Relaxed surfaces of Au9Ga2Ag4 (P31m)

Miller indices refer to the conventional cell with roughly a = 5.0 Å, c = 11.8 Å. A slab's termination, or an adsorbate's site, needn't be the most stable one. Unless it was free, the lattice is the bulk crystal's, which may come from another functional.

A (0001) slab (4 Ag, 9 Au and 2 Ga atoms), relaxed in r2SCAN with the first 3 atoms held:
15
Lattice="5.0531 0 0 -2.5265 4.3761 0 0 0 23.6811" pbc="T T F"
Au 1.655 0 11.844
Au -0.827 1.433 11.844
Au 1.699 2.943 11.844
Au 1.667 0 7.184
Au -0.834 1.444 7.184
Au 1.693 2.932 7.184
Ga 0 0 9.492
Ag 2.527 1.459 9.521
Ag 0 2.917 9.521
Ga 0 0 14.186
Ag 2.527 1.459 14.161
Ag 0 2.917 14.161
Au 3.383 0 16.491
Au 0.835 1.446 16.491
Au -1.691 2.93 16.491

A (0001) slab with CO2H added as an adsorbate (12 Ag, 27 Au, 1 C, 6 Ga, 1 H and 2 O atoms), relaxed in r2SCAN with the first 27 atoms held:
49
Lattice="0 8.7522 0 -7.5796 4.3761 0 0 0 23.6811" pbc="T T F"
Au -1.691 2.93 5.94
Au -4.197 4.376 5.94
Au -6.745 5.823 5.94
Au -1.691 5.823 5.94
Au -4.218 7.306 5.94
Au -6.723 8.752 5.94
Au -1.67 8.752 5.94
Au -4.218 10.199 5.94
Au -6.745 11.682 5.94
Ga 0 0 8.245
Ga -2.527 4.376 8.245
Ga -5.053 8.752 8.245
Ag -2.527 1.459 8.27
Ag -5.053 2.917 8.27
Ag 0 2.917 8.27
Ag -5.053 5.835 8.27
Ag 0 5.835 8.27
Ag -2.527 7.293 8.27
Au -0.827 1.433 10.588
Au -3.354 2.943 10.588
Au -5.925 4.376 10.588
Au -0.872 4.376 10.588
Au -3.354 5.809 10.588
Au -5.88 7.319 10.588
Au -0.827 7.319 10.588
Au -3.398 8.752 10.588
Au -5.88 10.185 10.588
Ag -5.069 2.938 12.925
Ga -7.491 4.372 12.94
Ga -2.527 4.376 12.916
Ag -5.077 5.801 12.925
Ag -0.003 5.831 12.897
Ag -7.577 7.291 12.898
Ag -2.528 7.293 12.883
Ga -5.046 8.745 12.894
Ag -2.513 10.184 12.884
Au -0.842 1.458 15.212
Au -3.309 2.916 15.165
Au -0.818 4.373 15.236
Au -3.334 5.821 15.191
Au -5.873 7.299 15.216
Au -0.847 7.281 15.194
Au -3.358 8.737 15.22
Au -5.854 10.141 15.171
Au -5.93 4.355 15.361
C -5.891 4.107 17.455
H -6.209 5.964 17.585
O -5.705 11.791 17.949
O -6.077 5.212 18.184

A (0001) slab with CO2H added as an adsorbate (12 Ag, 27 Au, 1 C, 6 Ga, 1 H and 2 O atoms), relaxed in r2SCAN with the first 27 atoms held:
49
Lattice="0 8.7522 0 -7.5796 4.3761 0 0 0 23.6811" pbc="T T F"
Au -0.834 1.444 5.934
Au -3.36 2.932 5.934
Au -5.912 4.376 5.934
Au -0.859 4.376 5.934
Au -3.36 5.82 5.934
Au -5.887 7.308 5.934
Au -0.834 7.308 5.934
Au -3.386 8.752 5.934
Au -5.887 10.196 5.934
Ga 0 0 8.242
Ga -2.527 4.376 8.242
Ga -5.053 8.752 8.242
Ag -2.527 1.459 8.271
Ag -5.053 2.917 8.271
Ag 0 2.917 8.271
Ag -5.053 5.835 8.271
Ag 0 5.835 8.271
Ag -2.527 7.293 8.271
Au -0.827 1.433 10.594
Au -3.354 2.943 10.594
Au -5.925 4.376 10.594
Au -0.872 4.376 10.594
Au -3.354 5.809 10.594
Au -5.88 7.319 10.594
Au -0.827 7.319 10.594
Au -3.398 8.752 10.594
Au -5.88 10.185 10.594
Ag -2.521 1.459 12.895
Ag -5.053 2.926 12.897
Ga -2.508 4.409 12.906
Ga -7.528 4.461 12.939
Ag -5.083 5.842 12.926
Ag -0.007 5.867 12.887
Ag -7.559 7.278 12.928
Ag -2.522 7.297 12.885
Ga -5.051 8.755 12.924
Au -1.714 2.985 15.167
Au -4.189 4.392 15.209
Au -1.68 5.855 15.219
Au -4.191 7.333 15.193
Au -6.7 8.809 15.165
Au -1.686 8.756 15.19
Au -4.191 10.237 15.227
Au -6.727 11.673 15.216
Au -6.759 5.821 15.364
C -6.932 6.01 17.458
H -5.425 4.879 17.585
O -0.212 2.295 17.954
O -6.028 5.347 18.184

A (0001) slab with CO2H added as an adsorbate (12 Ag, 27 Au, 1 C, 6 Ga, 1 H and 2 O atoms), relaxed in r2SCAN with the first 27 atoms held:
49
Lattice="0 8.7522 0 -7.5796 4.3761 0 0 0 23.6811" pbc="T T F"
Au -0.834 1.444 5.934
Au -3.36 2.932 5.934
Au -5.912 4.376 5.934
Au -0.859 4.376 5.934
Au -3.36 5.82 5.934
Au -5.887 7.308 5.934
Au -0.834 7.308 5.934
Au -3.386 8.752 5.934
Au -5.887 10.196 5.934
Ga 0 0 8.242
Ga -2.527 4.376 8.242
Ga -5.053 8.752 8.242
Ag -2.527 1.459 8.271
Ag -5.053 2.917 8.271
Ag 0 2.917 8.271
Ag -5.053 5.835 8.271
Ag 0 5.835 8.271
Ag -2.527 7.293 8.271
Au -0.827 1.433 10.594
Au -3.354 2.943 10.594
Au -5.925 4.376 10.594
Au -0.872 4.376 10.594
Au -3.354 5.809 10.594
Au -5.88 7.319 10.594
Au -0.827 7.319 10.594
Au -3.398 8.752 10.594
Au -5.88 10.185 10.594
Ag -2.552 1.489 12.869
Ag -0.006 2.915 12.884
Ga -7.561 4.365 12.881
Ga -2.516 4.441 12.94
Ag -5.045 5.836 12.9
Ag -0.028 5.837 12.906
Ag -2.527 7.304 12.893
Ag -5.077 11.645 12.856
Ga -5.029 8.71 12.96
Au -1.622 8.793 15.106
Au -1.683 2.884 15.202
Au -4.263 4.318 15.156
Au -6.733 5.839 15.194
Au -1.775 5.76 15.166
Au -4.248 7.383 15.169
Au -6.773 8.767 15.184
Au -4.219 10.238 15.192
Au -6.754 11.674 15.18
O -1.964 6.065 17.388
O -3.958 7.158 17.396
C -2.953 6.624 17.921
H -2.934 6.647 19.024

A (0001) slab with CO2H added as an adsorbate (12 Ag, 27 Au, 1 C, 6 Ga, 1 H and 2 O atoms), relaxed in r2SCAN with the first 27 atoms held:
49
Lattice="0 8.7522 0 -7.5796 4.3761 0 0 0 23.6811" pbc="T T F"
Au -1.691 2.93 5.94
Au -4.197 4.376 5.94
Au -6.745 5.823 5.94
Au -1.691 5.823 5.94
Au -4.218 7.306 5.94
Au -6.723 8.752 5.94
Au -1.67 8.752 5.94
Au -4.218 10.199 5.94
Au -6.745 11.682 5.94
Ga 0 0 8.245
Ga -2.527 4.376 8.245
Ga -5.053 8.752 8.245
Ag -2.527 1.459 8.27
Ag -5.053 2.917 8.27
Ag 0 2.917 8.27
Ag -5.053 5.835 8.27
Ag 0 5.835 8.27
Ag -2.527 7.293 8.27
Au -0.827 1.433 10.588
Au -3.354 2.943 10.588
Au -5.925 4.376 10.588
Au -0.872 4.376 10.588
Au -3.354 5.809 10.588
Au -5.88 7.319 10.588
Au -0.827 7.319 10.588
Au -3.398 8.752 10.588
Au -5.88 10.185 10.588
Ag -5.025 2.917 12.902
Ag -0.007 2.909 12.902
Ga -2.54 4.324 12.947
Ag -5.05 5.834 12.887
Ag -2.498 7.263 12.871
Ga -5.061 8.738 12.875
Ag -7.558 10.227 12.858
Ag -2.524 10.19 12.89
Ga -0.012 0.043 12.978
Au -3.427 8.706 15.121
Au -0.801 1.367 15.178
Au -3.264 2.987 15.162
Au -5.855 4.354 15.195
Au -0.78 4.426 15.169
Au -3.364 5.865 15.208
Au -5.894 7.286 15.205
Au -0.827 7.261 15.199
Au -5.868 10.201 15.18
O -1.11 1.588 17.406
O -3.095 2.7 17.387
C -2.116 2.127 17.926
H -2.148 2.093 19.03

A (0001) slab with CO2H added as an adsorbate (12 Ag, 27 Au, 1 C, 6 Ga, 1 H and 2 O atoms), relaxed in r2SCAN with the first 27 atoms held:
49
Lattice="0 8.7522 0 -7.5796 4.3761 0 0 0 23.6811" pbc="T T F"
Au -0.834 1.444 5.934
Au -3.36 2.932 5.934
Au -5.912 4.376 5.934
Au -0.859 4.376 5.934
Au -3.36 5.82 5.934
Au -5.887 7.308 5.934
Au -0.834 7.308 5.934
Au -3.386 8.752 5.934
Au -5.887 10.196 5.934
Ga 0 0 8.242
Ga -2.527 4.376 8.242
Ga -5.053 8.752 8.242
Ag -2.527 1.459 8.271
Ag -5.053 2.917 8.271
Ag 0 2.917 8.271
Ag -5.053 5.835 8.271
Ag 0 5.835 8.271
Ag -2.527 7.293 8.271
Au -0.827 1.433 10.594
Au -3.354 2.943 10.594
Au -5.925 4.376 10.594
Au -0.872 4.376 10.594
Au -3.354 5.809 10.594
Au -5.88 7.319 10.594
Au -0.827 7.319 10.594
Au -3.398 8.752 10.594
Au -5.88 10.185 10.594
Ag -2.514 1.471 12.877
Ag -5.053 2.922 12.902
Ga -7.536 4.376 12.925
Ga -2.559 4.376 12.937
Ag -5.053 5.83 12.902
Ag -7.565 7.303 12.894
Ag -2.514 7.282 12.877
Ga -5.056 8.752 12.88
Ag -7.565 10.202 12.894
Au -4.054 4.376 15.143
Au -1.627 2.883 15.202
Au -6.734 5.848 15.177
Au -1.627 5.869 15.202
Au -4.207 7.324 15.167
Au -6.716 8.752 15.227
Au -1.698 8.752 15.162
Au -4.207 10.18 15.167
Au -6.734 11.656 15.177
O -6.553 4.376 17.293
O -4.289 4.376 17.372
C -5.441 4.376 17.873
H -5.467 4.376 18.978

A (11-21) slab (16 Ag, 36 Au and 8 Ga atoms), relaxed in r2SCAN with the first 30 atoms held:
60
Lattice="8.7522 0 0 -4.3761 11.9689 0 0 0 23.1533" pbc="T T F"
Au -1.433 6.612 9.713
Au 1.433 6.612 9.713
Au 4.376 6.602 9.67
Ag -2.917 9.061 10.03
Ga 0 9.063 10.03
Ag 2.917 9.061 10.03
Au -1.445 11.496 10.358
Au 1.445 11.496 10.358
Au 4.376 11.501 10.382
Au 1.443 2.072 10.687
Au 4.376 2.066 10.661
Au 7.309 2.072 10.687
Ga 0 4.507 11.014
Ag 2.917 4.507 11.014
Ag 5.835 4.507 11.014
Au 0 7.136 12.139
Au 2.943 7.145 12.183
Au 5.809 7.145 12.183
Ag -1.459 9.594 12.5
Ag 1.459 9.594 12.5
Ga 4.376 9.596 12.5
Au 1.445 0.06 12.828
Au 7.307 0.06 12.828
Au 4.376 0.065 12.851
Au 0 2.599 13.131
Au 2.933 2.605 13.157
Au 5.819 2.605 13.157
Ag -1.459 5.041 13.483
Ag 1.459 5.041 13.483
Ga 4.376 5.04 13.484
Au 0.001 6.062 7.332
Au 2.946 5.949 7.35
Au 5.811 5.91 7.359
Ga 4.363 3.646 7.528
Ag -1.544 8.466 7.456
Ag 1.525 8.476 7.456
Ga 4.363 8.602 7.486
Au -2.929 10.905 7.827
Au 2.912 10.921 7.838
Au -0.008 10.827 7.949
Au 0.009 1.376 8.187
Au 2.95 1.462 8.155
Au 5.803 1.477 8.166
Ag 1.467 3.834 8.418
Ag 7.324 3.831 8.437
Au 4.38 7.822 14.657
Au -1.395 7.809 14.832
Au 1.394 7.806 14.831
Ga 0.007 10.275 15.029
Ag -2.897 10.215 15.089
Ag 2.902 10.212 15.089
Au -0.001 0.707 15.314
Au 2.926 0.666 15.33
Au 5.829 0.665 15.335
Au 4.382 3.17 15.612
Au 1.444 3.174 15.672
Au 7.311 3.179 15.679
Ga 0 5.546 15.789
Ag 2.927 5.619 15.827
Ag 5.827 5.622 15.828

A (11-21) slab (16 Ag, 36 Au and 8 Ga atoms), relaxed in r2SCAN with the first 30 atoms held:
60
Lattice="8.7522 0 0 -4.3761 11.9689 0 0 0 23.1533" pbc="T T F"
Ga 0 5.546 6.115
Ag 2.927 5.619 6.077
Ag 5.827 5.622 6.075
Au 1.444 3.174 6.231
Au 7.311 3.179 6.224
Au 4.382 3.17 6.291
Au -0.001 0.707 6.589
Au 2.926 0.666 6.573
Au 5.829 0.665 6.568
Ag -2.897 10.215 6.814
Ag 2.902 10.212 6.814
Ga 0.007 10.275 6.874
Au -1.395 7.809 7.072
Au 1.394 7.806 7.072
Au 4.38 7.822 7.246
Ag -1.459 5.041 8.42
Ag 1.459 5.041 8.42
Ga 4.376 5.04 8.42
Au 2.933 2.605 8.746
Au 5.819 2.605 8.746
Au 0 2.599 8.772
Au 1.445 0.06 9.076
Au 4.376 0.065 9.052
Au 7.307 0.06 9.076
Ag -1.459 9.594 9.403
Ag 1.459 9.594 9.403
Ga 4.376 9.596 9.404
Au 2.943 7.145 9.721
Au 5.809 7.145 9.721
Au 0 7.136 9.764
Ga 0 4.453 10.858
Ag 2.973 4.475 10.923
Ag 5.813 4.471 10.945
Au 1.449 2.115 11.239
Au 4.376 2.054 11.247
Au 7.306 2.088 11.238
Au 4.37 11.413 11.451
Au -1.488 11.542 11.517
Au 1.461 11.526 11.52
Ga -0.005 9.038 11.848
Ag 2.844 9.042 11.869
Ag -2.852 9.051 11.871
Au -1.45 6.517 12.142
Au 1.46 6.478 12.135
Au 4.382 6.689 12.158
Ag 7.334 3.769 13.537
Ag 1.495 3.788 13.564
Au 0.02 1.316 13.668
Au 5.799 1.431 13.75
Au 2.951 1.406 13.773
Au -0.028 10.798 13.891
Au 2.908 10.884 14.047
Au -2.95 10.851 14.074
Ga 4.359 3.614 14.355
Ag -1.537 8.417 14.408
Ag 1.486 8.444 14.393
Ga 4.344 8.551 14.387
Au 5.795 5.877 14.488
Au 0.003 6.032 14.523
Au 2.97 5.972 14.51

A (11-21) slab (16 Ag, 36 Au and 8 Ga atoms), relaxed in r2SCAN with the first 30 atoms held:
60
Lattice="8.7522 0 0 -4.3761 11.9689 0 0 0 23.1533" pbc="T T F"
Ga 0 5.546 6.115
Ag 2.927 5.619 6.077
Ag 5.827 5.622 6.075
Au 1.444 3.174 6.231
Au 7.311 3.179 6.224
Au 4.382 3.17 6.291
Au -0.001 0.707 6.589
Au 2.926 0.666 6.573
Au 5.829 0.665 6.568
Ag -2.897 10.215 6.814
Ag 2.902 10.212 6.814
Ga 0.007 10.275 6.874
Au -1.395 7.809 7.072
Au 1.394 7.806 7.072
Au 4.38 7.822 7.246
Ag -1.459 5.041 8.42
Ag 1.459 5.041 8.42
Ga 4.376 5.04 8.42
Au 2.933 2.605 8.746
Au 5.819 2.605 8.746
Au 0 2.599 8.772
Au 1.445 0.06 9.076
Au 4.376 0.065 9.052
Au 7.307 0.06 9.076
Ag -1.459 9.594 9.403
Ag 1.459 9.594 9.403
Ga 4.376 9.596 9.404
Au 2.943 7.145 9.721
Au 5.809 7.145 9.721
Au 0 7.136 9.764
Ga 0.022 4.486 10.861
Ag 2.996 4.498 10.928
Ag 5.84 4.488 10.947
Au 4.375 2.076 11.244
Au 7.304 2.086 11.235
Au 1.453 2.169 11.262
Au 4.366 11.429 11.453
Au 1.439 11.543 11.525
Au -1.504 11.569 11.517
Ga -0.01 9.07 11.845
Ag -2.859 9.069 11.871
Ag 2.837 9.056 11.877
Au -1.429 6.547 12.154
Au 1.478 6.488 12.155
Au 4.399 6.714 12.171
Ag -1.326 3.804 13.5
Au 0.048 1.348 13.645
Ag 1.593 3.858 13.6
Au 5.82 1.502 13.747
Au 2.97 1.423 13.77
Au -0.046 10.85 13.902
Au 2.885 10.936 14.043
Au -2.961 10.869 14.084
Ga 4.382 3.662 14.351
Ag -1.563 8.438 14.417
Ag 1.446 8.503 14.407
Ga 4.287 8.628 14.437
Au 5.831 5.848 14.478
Au 0.024 6.075 14.55
Au 3.016 6.109 14.553
